Relaxed structures: Fm-3m NaCl(110) on Pnma SrTa2O6(100)

2 cells of NaCl(110) on 1 of SrTa2O6(100), with [001] along [001]; the film is strained by +1.0% and −2.9% in the plane and +1.4% along its normal. The learned potential PET-MAD placed the film on the substrate, for up to three pairs of terminations. DFT then relaxed up to 6 Å on each side of the interface, with the rest of the substrate held and the rest of the film rigid, and the same atoms of each slab alone.

The interface (20 Cl, 20 Na, 48 O, 8 Sr and 16 Ta atoms), relaxed in r2SCAN+rVV10:
112
Lattice="5.6083 0 0 0 7.6219 0 0 0 56" pbc="T T F"
O 3.246 0.171 7.204
O 3.256 3.652 7.208
Sr 4.843 1.908 7.597
O 1.987 5.719 8.652
Ta 2.438 3.85 8.797
Ta 2.435 7.589 8.796
O 0.524 0.361 9.177
O 2.75 1.909 9.161
O 0.526 3.454 9.176
O 3.594 4.256 10.27
O 3.592 7.184 10.269
Ta 5.375 0.009 10.934
Ta 5.375 3.795 10.934
O 0.252 5.718 10.927
O 4.867 1.907 11.105
Sr 2.585 5.718 12.134
O 1.221 0.266 12.233
O 1.223 3.549 12.232
O 4.384 4.075 12.77
O 4.384 7.357 12.77
Sr 3.018 1.905 12.939
O 0.789 5.716 13.933
O 5.426 1.905 14.121
Ta 0.212 3.841 14.072
Ta 0.212 7.592 14.072
O 2.023 0.383 14.845
O 2.023 3.428 14.845
O 4.827 4.194 15.665
O 4.827 7.239 15.665
Ta 3.016 0.03 16.438
Ta 3.016 3.781 16.438
O 2.621 5.716 16.39
O 3.594 1.905 16.577
Sr 0.214 5.716 17.571
O 1.58 0.264 17.741
O 1.58 3.547 17.741
O 4.028 4.075 18.272
O 4.028 7.357 18.272
Sr 5.394 1.905 18.442
O 2.015 5.716 19.436
O 2.987 1.905 19.623
Ta 2.592 3.841 19.574
Ta 2.592 7.592 19.574
O 0.781 0.383 20.347
O 0.781 3.428 20.347
O 3.586 4.194 21.168
O 3.586 7.239 21.168
Ta 5.396 0.03 21.941
Ta 5.396 3.781 21.941
O 0.183 5.716 21.892
O 4.819 1.905 22.079
Sr 2.59 5.716 23.073
O 1.224 0.264 23.243
O 1.224 3.547 23.243
O 4.391 4.077 23.781
O 4.391 7.355 23.781
Sr 3.027 1.905 23.861
O 0.737 5.716 24.922
O 5.347 1.905 25.101
Ta 0.24 3.827 25.076
Ta 0.237 7.614 25.078
O 2.025 0.45 25.742
O 2.025 3.357 25.742
O 5.075 4.149 26.831
O 2.886 5.713 26.791
O 5.074 7.279 26.831
Ta 3.168 0.014 27.209
Ta 3.17 3.788 27.209
O 3.563 1.902 27.434
Sr 0.59 5.71 28.592
O 2.392 4.06 28.82
O 2.388 7.368 28.82
Cl 5.391 3.847 30.831
Cl 5.391 7.537 30.84
Na 2.643 0.047 30.971
Na 2.641 3.702 30.962
Na 5.413 1.881 32.79
Cl 2.577 5.685 32.849
Na 5.381 5.686 32.846
Cl 2.603 1.877 32.906
Cl 5.392 3.776 34.844
Cl 5.392 7.598 34.843
Na 2.588 3.793 34.872
Na 2.588 7.58 34.871
Cl 2.588 1.876 36.851
Na 5.392 1.876 36.851
Cl 2.588 5.687 36.851
Na 5.392 5.687 36.851
Na 2.588 3.781 38.842
Cl 5.392 3.781 38.842
Na 2.588 7.592 38.842
Cl 5.392 7.592 38.842
Cl 2.588 1.876 40.833
Na 5.392 1.876 40.833
Cl 2.588 5.687 40.833
Na 5.392 5.687 40.833
Na 2.588 3.781 42.823
Cl 5.392 3.781 42.823
Na 2.588 7.592 42.823
Cl 5.392 7.592 42.823
Cl 2.588 1.875 44.832
Na 5.388 1.877 44.784
Cl 2.588 5.686 44.832
Na 5.388 5.688 44.784
Cl 5.394 3.782 46.781
Cl 5.394 7.593 46.781
Na 2.594 3.784 46.872
Na 2.594 7.595 46.872
Na 5.394 1.874 48.632
Na 5.394 5.685 48.632
Cl 2.591 1.876 48.825
Cl 2.591 5.687 48.825

The strained slab of Fm-3m NaCl(110) alone (20 Cl and 20 Na atoms), relaxed in r2SCAN+rVV10:
40
Lattice="5.6083 0 0 0 7.6219 0 0 0 32" pbc="T T F"
Cl 5.387 3.777 7.013
Cl 5.387 7.588 7.013
Na 2.58 3.778 7.204
Na 2.58 7.589 7.204
Na 5.387 1.873 8.966
Na 5.387 5.684 8.966
Cl 2.582 1.874 9.056
Cl 2.582 5.685 9.056
Na 2.583 3.78 11.05
Cl 5.386 3.778 11.007
Na 2.583 7.591 11.05
Cl 5.386 7.589 11.007
Cl 2.583 1.873 13.013
Na 5.387 1.873 13.013
Cl 2.583 5.684 13.013
Na 5.387 5.684 13.013
Na 2.583 3.779 15.004
Cl 5.387 3.779 15.004
Na 2.583 7.59 15.004
Cl 5.387 7.59 15.004
Cl 2.583 1.873 16.995
Na 5.387 1.873 16.995
Cl 2.583 5.684 16.995
Na 5.387 5.684 16.995
Na 2.583 3.779 18.986
Cl 5.387 3.779 18.986
Na 2.583 7.59 18.986
Cl 5.387 7.59 18.986
Na 5.384 1.874 20.947
Na 5.384 5.685 20.947
Cl 2.583 1.872 20.994
Cl 2.583 5.684 20.994
Cl 5.389 3.779 22.943
Cl 5.389 7.59 22.943
Na 2.589 3.781 23.034
Na 2.589 7.592 23.034
Na 5.389 1.871 24.794
Na 5.389 5.682 24.794
Cl 2.587 1.874 24.987
Cl 2.587 5.685 24.987
